Relaxed surfaces of BaNiC2 (I-4m2)

Miller indices refer to the conventional cell with roughly a = 5.6 Å, c = 4.9 Å. A slab's termination, or an adsorbate's site, needn't be the most stable one. Unless it was free, the lattice is the bulk crystal's, which may come from another functional.

A (112) slab (7 Ba, 14 C and 7 Ni atoms), relaxed in PBEsol:
28
Lattice="4.7475 0 0 0 8.1553 0 0 0 29.4277" pbc="T T F"
C 1.876 0.57 8.673
Ni 2.448 2.278 8.833
Ba 3.912 6.113 8.92
C 1.548 7.511 8.964
C 2.762 3.662 9.899
Ni 2.65 0.217 10.454
Ba 0.377 2.241 10.948
C 2.983 4.255 11.021
C 3.451 0.24 12.041
Ni 3.723 4.529 12.635
Ba 1.44 6.481 12.741
C 4.056 0.328 13.173
C 4.632 4.494 14.176
Ni 0.233 0.407 14.714
Ba 2.607 2.411 14.714
C 0.581 4.494 15.252
C 1.158 0.328 16.255
Ba 3.774 6.481 16.687
Ni 1.491 4.529 16.792
C 1.762 0.24 17.386
C 2.231 4.255 18.407
Ba 0.089 2.241 18.48
Ni 2.564 0.217 18.974
C 2.452 3.662 19.529
Ba 1.302 6.113 20.508
C 3.665 7.511 20.464
Ni 2.765 2.278 20.595
C 3.338 0.57 20.755
